Relaxed structures from a DFT study of an O vacancy near the interface of SiO2 on the polar faces of GaN

They can include metastable forms and reference structures, such as a clean host or a free molecule. Learned potentials proposed many of the starting structures, and made any amorphous part.

A periodic cell (Ga79H6N75O72Si33), relaxed in HSE06:
265
Lattice="11.4786 0 0 -0.4415 11.4701 0 0.483 -0.349 25.1699" pbc="T T T"
N 2.304 8.867 0.444
N 8.458 7.222 0.515
N 4.593 11.131 0.618
N 9.379 4.201 0.709
N 3.223 5.75 0.723
N 0.118 6.497 0.726
N 5.41 8.027 0.699
N 6.245 4.895 0.752
N 10.708 9.579 0.835
N 1.886 0.473 0.858
N 10.31 1.206 0.917
N 7.194 1.941 0.909
N 1.008 3.484 0.86
N 7.718 10.369 0.858
N 4.108 2.737 0.974
Ga 4.072 9.365 1.226
Ga 8.01 5.45 1.269
Ga 1.88 7.08 1.27
Ga 10.253 7.751 1.261
Ga 7.197 8.562 1.332
Ga 1.028 10.102 1.325
Ga 6.756 0.129 1.397
Ga 3.716 0.898 1.36
Ga 8.974 2.449 1.444
Ga 2.761 4.012 1.442
Ga 11.121 4.756 1.37
Ga 4.996 6.218 1.378
Ga 0.561 1.718 1.506
Ga 5.876 3.202 1.532
Ga 9.453 10.905 1.5
N 10.247 7.789 3.249
N 4.087 9.331 3.226
N 3.674 0.904 3.339
N 11.142 4.738 3.326
N 8.054 5.51 3.26
N 4.982 6.27 3.318
N 1.894 7.061 3.254
N 7.186 8.549 3.284
N 1.018 10.083 3.286
N 6.748 0.134 3.354
N 0.579 1.692 3.426
N 8.947 2.453 3.396
N 5.863 3.205 3.445
N 2.762 3.992 3.374
N 9.414 10.859 3.423
Ga 0.116 6.537 3.908
Ga 8.502 7.274 3.94
Ga 5.41 8.063 3.926
Ga 2.344 8.829 3.934
Ga 1.907 0.39 3.969
Ga 10.284 1.184 4.027
Ga 7.186 1.915 4.014
Ga 4.078 2.694 4.006
Ga 0.995 3.489 4.001
Ga 9.37 4.255 3.966
Ga 6.311 5.012 3.983
Ga 3.212 5.785 3.952
Ga 10.738 9.553 3.95
Ga 7.632 10.328 3.975
Ga 4.539 11.093 3.964
N 1.89 0.39 5.922
N 7.169 1.926 5.949
N 0.993 3.473 5.932
N 9.367 4.256 5.917
N 6.3 5.013 5.93
N 3.223 5.773 5.898
N 0.122 6.532 5.881
N 8.501 7.286 5.903
N 5.421 8.059 5.899
N 2.346 8.836 5.896
N 10.742 9.564 5.903
N 7.631 10.331 5.929
N 4.54 11.099 5.928
N 10.282 1.173 5.973
N 4.072 2.704 5.955
Ga 8.935 2.463 6.537
Ga 11.143 4.742 6.533
Ga 1.901 7.046 6.507
Ga 10.265 7.799 6.54
Ga 9.41 10.828 6.544
Ga 6.751 0.138 6.567
Ga 3.647 0.903 6.556
Ga 0.59 1.682 6.565
Ga 5.853 3.227 6.556
Ga 2.746 4.004 6.558
Ga 8.048 5.519 6.593
Ga 4.979 6.281 6.572
Ga 7.184 8.555 6.57
Ga 4.108 9.32 6.573
Ga 1.01 10.089 6.573
N 1.922 7.049 8.435
N 6.761 0.144 8.522
N 3.638 0.908 8.507
N 0.603 1.675 8.521
N 8.918 2.461 8.463
N 5.839 3.235 8.503
N 2.714 4.016 8.5
N 11.136 4.721 8.477
N 4.983 6.278 8.536
N 10.255 7.801 8.496
N 7.193 8.56 8.536
N 4.122 9.32 8.548
N 1.01 10.096 8.549
N 9.431 10.815 8.493
N 8.027 5.514 8.556
Ga 10.264 1.178 9.009
Ga 0.153 6.525 9.005
Ga 7.161 1.956 9.126
Ga 4.046 2.735 9.064
Ga 9.367 4.227 9.128
Ga 2.327 8.8 9.137
Ga 4.542 11.138 9.118
Ga 1.901 0.4 9.221
Ga 0.971 3.465 9.185
Ga 6.259 4.99 9.24
Ga 3.209 5.778 9.179
Ga 8.503 7.286 9.203
Ga 5.456 8.031 9.203
Ga 10.742 9.548 9.204
Ga 7.67 10.346 9.161
N 10.23 1.189 10.884
N 0.214 6.528 10.872
N 3.984 2.767 10.95
N 7.125 1.967 11.069
N 9.349 4.214 11.067
N 3.221 5.773 11.104
N 2.366 8.806 11.084
N 7.737 10.375 11.107
N 4.53 11.158 11.103
N 0.891 3.436 11.207
N 8.495 7.27 11.185
N 5.476 8.061 11.221
N 10.784 9.49 11.244
N 1.925 0.412 11.275
N 6.209 4.965 11.25
Ga 4.12 9.348 11.463
Ga 11.096 4.849 11.6
Ga 6.797 0.172 11.684
Ga 3.742 1.053 11.715
Ga 0.43 1.578 11.694
Ga 8.92 2.42 11.656
Ga 5.722 3.129 11.732
Ga 10.335 7.602 11.667
Ga 9.535 10.915 11.667
Ga 2.71 4.004 11.79
Ga 8.008 5.446 11.779
Ga 1.887 7.009 11.781
Ga 7.26 8.632 11.88
Ga 1.09 10.041 11.913
Ga 4.909 6.277 11.956
O 10.586 6.056 13.05
O 10.968 0.335 13.165
O 4.931 2.116 13.212
H 2.708 3.946 13.321
H 1.672 6.947 13.297
O 6.646 -0.131 13.424
O 8.968 2.008 13.419
O 8.161 5.227 13.577
O 1.499 9.776 13.65
O 7.384 8.967 13.669
O 4.81 6.399 13.787
Si 9.841 0.938 14.238
Si 9.59 5.535 14.234
Si 7.067 10.389 14.383
O 8.501 11.138 14.716
Si 5.037 2.499 14.815
O 6.14 3.705 14.866
O 10.215 4.236 14.927
O 3.2 8.113 14.922
Si 2.39 9.514 14.949
O 3.526 10.684 14.981
Si 3.959 6.703 15.126
O 3.582 2.982 15.326
O 9.469 6.75 15.278
O 10.618 1.675 15.448
O 2.84 5.529 15.352
O 5.458 1.238 15.727
O 1.031 3.491 15.669
O 6.096 10.274 15.686
Si 10.943 3.195 15.923
Si 2.529 4.046 15.925
Si 4.741 11.124 15.966
Si 6.909 4.482 16.098
O 1.497 9.541 16.28
Si 8.334 6.758 16.43
O 4.857 6.815 16.524
O 7.995 3.41 16.659
O 8.088 8.365 16.717
O 10.444 9.716 16.826
O 5.728 4.51 17.237
O 10.403 3.337 17.462
O 2.642 4.107 17.512
Si 0.449 9.53 17.482
Si 8.971 9.5 17.483
O 4.245 10.83 17.476
O 8.088 10.848 17.654
Si 5.303 5.946 17.848
O 9.071 6.292 17.811
Si 8.861 3.19 18.015
O 0.542 8.122 18.299
O 0.837 10.76 18.484
O 8.595 1.752 18.68
O 6.63 6.404 18.708
Si 8.026 0.263 18.926
Si 2.768 4.846 18.918
O 4.087 5.797 18.89
Si 4.899 -0.189 19.014
O 9.371 9.12 19.014
O 6.441 0.255 19.13
O 8.371 4.267 19.144
Si 8.151 5.878 19.077
O 1.484 5.777 19.225
O 4.016 1.142 19.291
Si 1.011 7.277 19.6
O 2.925 3.632 19.949
Si 1.183 -0.17 20.015
O 4.049 10.029 19.989
O 1.642 1.371 20.227
O 2.295 8.024 20.232
Si 3.122 2.071 20.277
Si 9.432 10.065 20.336
O 8.172 11.065 20.288
O 8.648 6.565 20.438
O 10.7 11.053 20.478
O 11.256 7.132 20.663
Si 2.887 9.363 20.92
O 1.693 10.446 20.994
Si 9.782 7.344 21.291
O 9.463 8.924 21.467
O 3.92 2.164 21.676
O 5.352 0.047 22.35
O 3.243 8.935 22.453
Si 4.819 1.479 22.809
O 9.652 6.757 22.822
O 5.729 8.971 23.426
O 4.935 4.511 23.5
O 1.14 7.652 23.522
O 9.793 2.244 23.626
O 6.023 2.259 23.57
O 8.365 4.419 23.647
O 11.061 4.609 23.555
O 2.338 5.051 23.57
O 1.124 1.188 23.75
O 6.976 6.579 23.663
O 7.791 -0.238 23.826
O 4.273 6.933 23.818
O 8.321 8.648 23.84
Si 2.305 8.707 23.777
Ga 5.605 10.711 23.793
O 9.91 10.66 23.847
Ga 0.775 5.904 23.936
Si 8.53 7.063 23.944
O 1.662 10.207 23.873
O 3.702 1.037 23.966
Ga 6.604 4.013 23.968
Ga 10.857 0.901 24.111
Si 9.795 3.781 24.055
Si 3.784 5.4 24.097
Si 5.739 7.57 24.1
Si 2.316 0.281 24.271
Si 8.446 10.177 24.26
H 1.5 3.079 25.008
H 11.136 9.353 24.991
H 7.65 1.555 25.055
H 4.671 2.403 25.13

A periodic cell (Ga158H12N150O145Si66, charge +2), relaxed in HSE06:
531
Lattice="11.0371 11.4701 0 -11.9201 11.4701 0 0.483 -0.349 25.1699" pbc="T T T"
N -3.025 7.221 0.515
N -9.199 8.857 0.468
N 2.296 8.859 0.455
N -3.465 18.664 0.486
N -6.895 11.115 0.612
N 4.592 11.116 0.609
N -2.106 4.191 0.705
N 3.214 5.738 0.721
N 0.111 6.489 0.721
N -6.074 8.02 0.696
N 5.4 8.015 0.699
N -2.544 15.657 0.708
N 2.775 17.211 0.726
N -0.325 17.951 0.74
N -0.776 9.572 0.829
N 7.717 10.348 0.845
N -3.767 10.355 0.841
N -5.686 16.353 0.756
N 5.801 16.358 0.751
N -1.223 21.037 0.844
N -1.178 1.191 0.914
N 1 3.473 0.859
N -10.05 11.928 0.877
N 1.441 11.934 0.858
N -1.612 12.669 0.913
N -4.732 13.401 0.905
N 6.748 13.4 0.903
N 0.564 14.945 0.86
N -7.82 14.196 0.975
N 3.661 14.2 0.971
Ga -7.412 9.353 1.228
Ga 4.066 9.357 1.229
Ga -3.472 5.444 1.264
Ga 1.872 7.069 1.269
Ga -1.23 7.746 1.257
Ga 7.196 8.542 1.315
Ga -4.287 8.554 1.331
Ga 1.018 10.097 1.326
Ga 3.273 12.36 1.348
Ga -3.916 16.905 1.262
Ga 1.434 18.531 1.288
Ga -1.676 19.207 1.254
Ga -2.513 2.441 1.438
Ga 2.753 4.001 1.44
Ga -0.365 4.748 1.364
Ga 4.986 6.207 1.378
Ga -10.471 10.094 1.358
Ga -5.169 11.587 1.385
Ga 6.314 11.587 1.384
Ga -8.212 12.357 1.355
Ga -2.951 13.907 1.441
Ga 2.317 15.473 1.445
Ga -0.804 16.211 1.376
Ga 4.551 17.679 1.376
Ga 0.548 1.714 1.511
Ga -2.032 10.896 1.487
Ga 9.443 10.893 1.503
Ga 0.118 13.18 1.504
Ga -6.051 14.658 1.534
Ga 5.431 14.663 1.528
N -1.235 7.786 3.244
N -7.397 9.325 3.226
N 4.084 9.329 3.223
N -1.675 19.254 3.246
N -0.34 4.735 3.322
N -3.428 5.508 3.255
N 4.978 6.265 3.317
N 1.891 7.055 3.251
N -4.297 8.545 3.281
N 7.186 8.543 3.271
N 1.014 10.078 3.285
N -5.176 11.599 3.347
N 6.304 11.601 3.343
N -8.249 12.37 3.337
N 3.232 12.371 3.329
N -0.778 16.204 3.329
N -3.867 16.977 3.256
N 4.535 17.736 3.317
N 1.449 18.525 3.263
N 0.571 21.548 3.308
N 0.574 1.691 3.428
N 2.76 3.986 3.373
N -2.069 10.854 3.412
N 9.41 10.856 3.424
N 0.136 13.159 3.424
N -2.975 13.917 3.393
N 8.502 13.922 3.39
N -6.058 14.67 3.445
N 5.419 14.673 3.44
N 2.318 15.46 3.377
Ga 3.206 5.779 3.945
Ga 0.111 6.534 3.899
Ga -2.979 7.271 3.934
Ga -6.072 8.058 3.922
Ga 5.408 8.062 3.91
Ga -9.135 8.819 3.94
Ga 2.341 8.825 3.925
Ga -0.745 9.549 3.942
Ga -0.33 18.003 3.909
Ga -3.417 18.744 3.93
Ga -1.201 1.185 4.021
Ga 0.991 3.49 3.997
Ga -2.112 4.255 3.96
Ga -5.17 5.009 3.978
Ga -3.849 10.323 3.963
Ga 7.625 10.325 3.961
Ga -6.943 11.087 3.958
Ga 4.537 11.093 3.953
Ga -10.015 11.863 3.966
Ga 1.467 11.856 3.958
Ga -1.637 12.646 4.017
Ga -4.735 13.379 4.007
Ga 6.741 13.382 4.004
Ga -7.843 14.159 4
Ga 3.635 14.159 3.998
Ga 0.553 14.954 4.001
Ga -2.548 15.72 3.956
Ga -5.61 16.477 3.973
Ga 2.768 17.251 3.956
Ga -1.192 21.017 3.953
N 0.996 3.48 5.93
N -2.113 4.261 5.913
N -5.181 5.016 5.927
N 3.223 5.769 5.894
N 0.12 6.532 5.873
N -2.979 7.288 5.899
N -6.059 8.058 5.896
N 5.423 8.068 5.883
N -9.133 8.829 5.901
N 2.347 8.835 5.887
N -0.737 9.564 5.896
N -3.847 10.33 5.919
N 7.628 10.34 5.917
N -6.94 11.097 5.925
N 4.541 11.104 5.918
N -10.025 11.871 5.92
N 1.453 11.858 5.911
N -4.748 13.397 5.949
N 6.727 13.4 5.941
N 3.629 14.175 5.949
N 0.551 14.945 5.934
N -2.543 15.727 5.907
N -5.614 16.485 5.926
N 2.775 17.249 5.904
N -0.322 18.007 5.887
N -3.411 18.769 5.898
N -1.181 21.04 5.91
N -1.199 1.184 5.966
N -1.637 12.639 5.965
N -7.84 14.174 5.955
Ga -0.337 4.746 6.526
Ga 4.979 6.292 6.54
Ga 1.897 7.047 6.491
Ga -1.214 7.798 6.529
Ga 7.184 8.567 6.547
Ga -10.46 10.096 6.547
Ga -2.069 10.824 6.533
Ga 9.403 10.843 6.524
Ga -5.167 11.603 6.548
Ga 3.205 12.375 6.545
Ga 0.154 13.148 6.548
Ga -2.975 13.936 6.517
Ga 8.488 13.942 6.528
Ga -6.063 14.699 6.546
Ga 5.409 14.7 6.545
Ga -0.771 16.218 6.534
Ga 1.451 18.514 6.522
Ga -1.647 19.273 6.545
Ga 0.588 1.691 6.552
Ga 2.751 3.999 6.551
Ga -3.433 5.523 6.586
Ga -4.296 8.556 6.559
Ga -7.371 9.316 6.567
Ga 4.106 9.327 6.555
Ga 1.011 10.088 6.557
Ga 6.307 11.615 6.556
Ga -8.267 12.377 6.551
Ga 2.307 15.476 6.552
Ga -3.855 16.996 6.556
Ga 4.533 17.751 6.569
N 1.921 7.048 8.42
N -2.982 13.946 8.448
N 0.601 1.692 8.51
N 2.732 4.002 8.503
N -0.339 4.727 8.475
N 4.989 6.302 8.505
N -1.219 7.803 8.488
N -4.289 8.569 8.528
N 7.194 8.586 8.517
N -7.36 9.317 8.546
N 4.119 9.336 8.534
N -10.45 10.114 8.517
N 1.014 10.094 8.534
N -2.049 10.814 8.487
N 9.421 10.85 8.477
N -5.155 11.614 8.506
N 6.318 11.628 8.516
N -8.267 12.388 8.511
N 3.199 12.384 8.5
N 0.171 13.138 8.504
N 8.469 13.951 8.458
N -6.062 14.721 8.518
N 5.394 14.713 8.493
N 2.277 15.496 8.492
N -0.774 16.205 8.486
N -3.856 17.011 8.517
N 4.531 17.752 8.536
N 1.458 18.52 8.464
N -1.648 19.296 8.528
N -3.455 5.527 8.556
Ga 0.154 6.529 9.001
Ga -1.643 12.648 8.981
Ga 9.819 12.681 8.995
Ga -2.112 4.243 9.123
Ga 3.214 5.779 9.135
Ga 2.328 8.799 9.117
Ga -6.927 11.132 9.109
Ga 4.543 11.151 9.111
Ga -4.726 13.412 9.072
Ga 6.713 13.439 9.117
Ga -7.86 14.2 9.075
Ga 3.603 14.211 9.051
Ga -2.54 15.713 9.123
Ga -5.616 16.521 9.148
Ga -0.293 17.987 9.061
Ga 1.88 20.278 9.129
Ga -1.163 21.088 9.134
Ga 0.977 3.479 9.176
Ga -2.974 7.302 9.188
Ga -6.019 8.029 9.194
Ga 5.455 8.059 9.17
Ga -0.728 9.548 9.187
Ga -3.809 10.348 9.154
Ga 7.666 10.37 9.151
Ga -10.019 11.886 9.189
Ga 1.469 11.862 9.206
Ga 0.541 14.928 9.163
Ga 5.812 16.465 9.226
Ga 2.762 17.253 9.188
Ga -3.427 18.783 9.16
N 0.218 6.529 10.873
N -1.68 12.662 10.857
N 9.788 12.713 10.876
N 3.538 14.244 10.938
N -4.762 13.43 11.044
N -7.851 14.214 11.013
N -0.299 18 10.981
N -2.129 4.237 11.067
N 3.239 5.756 11.051
N 2.373 8.793 11.064
N -3.752 10.394 11.11
N 7.74 10.405 11.106
N -6.935 11.133 11.083
N 4.535 11.168 11.103
N 6.671 13.454 11.067
N -2.57 15.704 11.057
N 2.747 17.264 11.12
N 1.906 20.285 11.082
N 0.926 3.457 11.213
N -2.979 7.307 11.174
N -5.998 8.054 11.22
N 5.486 8.088 11.191
N -0.682 9.491 11.232
N -10.013 11.902 11.211
N 0.47 14.881 11.153
N 5.756 16.442 11.239
N -5.619 16.527 11.168
N -3.415 18.8 11.169
N -1.106 21.077 11.191
N 1.498 11.858 11.275
Ga -7.362 9.33 11.432
Ga 4.115 9.361 11.439
Ga -6.081 14.716 11.4
Ga -1.605 19.263 11.416
Ga -0.377 4.857 11.613
Ga -1.937 10.913 11.628
Ga 9.525 10.981 11.646
Ga 0.012 13.038 11.647
Ga -2.967 13.902 11.622
Ga 8.462 13.922 11.645
Ga 0.442 1.611 11.66
Ga -3.479 5.483 11.742
Ga -1.136 7.612 11.65
Ga -5.141 11.644 11.688
Ga 6.349 11.663 11.689
Ga -8.216 12.457 11.723
Ga 3.297 12.533 11.715
Ga 5.262 14.61 11.716
Ga -0.807 16.241 11.669
Ga 2.753 4.01 11.786
Ga 4.925 6.295 11.841
Ga 1.907 6.995 11.754
Ga 2.256 15.473 11.776
Ga -3.833 16.975 11.805
Ga 1.422 18.497 11.824
Ga -4.223 8.651 11.885
Ga 7.25 8.67 11.88
Ga 1.103 10.018 11.922
Ga -10.352 10.093 11.898
Ga 4.459 17.749 11.951
O -0.872 6.026 13.076
O -0.936 11.784 13.116
O 10.511 11.831 13.173
O 4.403 13.573 13.216
H 2.829 3.911 13.312
H 1.731 6.877 13.271
H 2.238 15.432 13.307
H 1.211 18.551 13.341
O 6.229 11.403 13.445
O -7.691 12.831 13.439
O 8.484 13.477 13.406
O -2.886 13.552 13.397
O -0.956 16.791 13.389
O -3.368 5.42 13.537
O -5.204 11.547 13.475
O 4.782 6.262 13.644
O 1.546 9.632 13.644
O -9.804 9.978 13.646
O -3.625 16.936 13.611
O 7.357 9.003 13.673
O -4.156 9.093 13.67
O 4.361 17.881 13.782
Si -1.95 5.624 14.24
Si 9.371 12.431 14.23
Si -2.014 12.452 14.179
Si 7.067 10.427 14.393
Si -4.367 10.525 14.386
Si -2.209 16.939 14.356
O 8.527 11.131 14.748
O -2.922 11.223 14.745
Si -7.4 13.618 14.742
Si 4.437 13.94 14.821
O -6.089 14.635 14.755
O -8.196 8.206 14.892
Si 2.433 9.36 14.949
O 5.574 15.113 14.943
O -1.546 4.268 15.004
Si 3.963 6.505 14.994
O 3.266 7.963 14.971
Si -9.019 9.582 14.973
O 3.567 10.53 14.976
Si 3.532 18.219 15.118
O -2.063 18.442 15.102
O 2.781 5.391 15.2
O -1.896 6.872 15.275
O -7.923 10.756 15.296
O -1.162 13.223 15.3
O 2.989 14.488 15.307
O 2.373 17.087 15.349
O -8.688 14.238 15.426
O -0.957 1.711 15.477
O -2.109 15.798 15.498
O 0.801 3.625 15.669
O 6.139 10.347 15.732
O 4.823 12.681 15.746
O 0.449 15.207 15.701
O -5.277 10.449 15.754
Si -0.738 3.251 15.949
Si 2.327 4.027 15.913
Si 2.003 15.618 15.92
Si 4.708 11.079 15.985
Si -1.042 14.676 15.993
O -4.105 5.839 16.072
O -6.573 12.814 16.109
Si -6.663 11.069 16.232
Si 6.293 15.801 16.221
O 4.967 6.341 16.288
O 1.538 9.408 16.282
Si -5.591 14.329 16.288
O 1.018 20.953 16.253
O -6.652 6.873 16.533
Si -2.966 6.96 16.47
Si -2.465 19.091 16.476
O -3.285 8.54 16.734
O 8.182 8.627 16.683
O -4.107 14.02 16.77
O 7.371 14.757 16.807
O -1.471 20.581 16.823
O -0.938 9.82 16.945
O -6.225 15.431 17.253
O 5.141 15.989 17.345
O -1.213 3.374 17.506
O 2.532 4.143 17.475
Si 0.556 9.503 17.534
O 4.241 10.751 17.496
O -1.54 14.403 17.523
O 2.147 15.656 17.506
Si 0.111 20.778 17.532
Si 5.437 5.557 17.614
Si -2.409 9.615 17.596
Si 8.959 9.749 17.559
O -7.038 10.667 17.72
O 8.295 11.176 17.692
O -2.512 18.024 17.662
O -2.359 6.474 17.887
O -3.293 10.957 17.865
Si 4.833 17.496 17.867
Si -3.068 14.366 18.045
Si -2.723 3.268 18.127
O -5.106 17.664 18.205
O 0.285 19.399 18.32
O 0.587 8.097 18.365
O -10.845 10.607 18.489
O 1.039 10.721 18.507
O -4.876 6.514 18.711
O -3.414 15.783 18.723
Si -3.595 17.379 18.721
O 4.298 5.578 18.758
Si 2.874 4.794 18.889
Si 2.377 16.311 18.938
O 3.59 17.391 18.891
O 9.449 9.332 19.018
Si 4.496 11.208 19.025
O 8.096 13.385 18.971
Si -3.347 6.042 19.101
O -2.047 9.125 19.099
O 6.054 11.631 19.079
Si 7.616 11.868 19.056
O -3.322 13.225 19.139
O -3.171 4.432 19.157
Si -3.807 11.687 19.239
O 1.688 5.796 19.29
Si -6.909 11.152 19.267
O 3.671 12.562 19.317
O -5.393 11.639 19.412
O -7.833 12.471 19.401
O 1.044 17.103 19.412
Si 1.082 7.246 19.659
Si 0.615 18.614 19.725
O 3.012 3.524 19.852
O 2.705 15.079 19.888
O 4.121 9.974 20.023
Si -10.749 11.226 20.029
Si 0.864 11.331 20.006
O 1.664 1.289 20.129
O -7.345 9.869 20.155
O 1.282 12.887 20.167
O -3.264 18.027 20.163
O 2.296 8.062 20.325
Si -8.778 13.459 20.286
Si 2.784 13.527 20.269
Si -1.883 10.033 20.439
Si 9.433 10.123 20.45
O -0.671 11.091 20.421
O 8.184 11.125 20.38
O 1.865 19.379 20.379
O -2.846 6.691 20.482
O -3.202 10.954 20.543
O 10.729 11.052 20.634
O -0.172 6.957 20.667
O -0.714 18.589 20.651
O -9.749 10.365 20.929
Si -8.573 9.261 21.026
Si 2.938 9.387 20.986
O 1.803 10.534 21.044
Si -2.229 18.749 21.198
Si -1.605 7.298 21.335
O -2.557 20.328 21.414
O -1.703 8.899 21.547
O -8.08 13.597 21.725
O 3.51 13.621 21.698
O -6.582 11.511 22.342
O 4.938 11.5 22.342
O 3.278 8.968 22.52
O -8.251 8.927 22.569
O -2.424 18.127 22.686
Si -7.131 12.927 22.837
Si 4.398 12.921 22.828
O -1.798 6.708 22.852
O 5.765 8.946 23.415
O -5.735 8.951 23.408
O 4.925 4.51 23.487
O 1.156 7.628 23.509
O 4.485 15.943 23.511
O 0.651 19.112 23.546
O -1.697 2.223 23.623
O -3.117 4.397 23.637
O -0.408 4.571 23.553
O 2.33 5.027 23.566
O -5.932 13.719 23.58
O -2.112 13.719 23.608
O 5.596 13.701 23.593
O -0.896 16.115 23.55
O 1.896 16.515 23.564
O -4.491 6.57 23.666
O 6.94 6.552 23.667
O 0.69 12.655 23.746
O -3.576 15.868 23.658
O 1.118 1.185 23.754
O 4.248 6.928 23.822
O -3.131 8.644 23.794
O 8.367 8.613 23.824
Si 2.299 8.697 23.807
O 9.909 10.645 23.818
Ga -5.885 10.687 23.786
O -1.581 10.674 23.833
Ga 5.609 10.682 23.793
O -4.147 11.222 23.82
O 7.356 11.198 23.81
O 3.847 18.375 23.817
Ga 0.768 5.885 23.933
Si -2.94 7.059 23.945
O -9.889 10.193 23.892
O 1.621 10.185 23.89
Si -3.421 18.49 23.911
Si 1.804 20.167 23.856
O -8.226 12.449 23.995
O 3.272 12.458 23.967
Ga -5.337 15.476 23.978
Ga 6.163 15.467 23.971
Ga 0.338 17.354 23.96
Ga -0.631 0.886 24.112
Si -1.688 3.761 24.051
Si 3.771 5.389 24.095
Si -5.735 7.556 24.096
Si 5.717 7.554 24.104
Ga -1.058 12.375 24.109
Si -2.134 15.248 24.057
Si 3.345 16.852 24.1
Si -3.039 10.172 24.244
Si 8.452 10.147 24.251
Si -9.632 11.732 24.296
Si 1.869 11.732 24.27
H 1.491 3.068 25.007
H -0.341 9.345 24.984
H 7.2 13.021 25.049
H 1.06 14.536 25.009
H -0.787 20.818 25
H -4.276 13.017 25.051
H -7.247 13.867 25.132
H 4.226 13.876 25.127
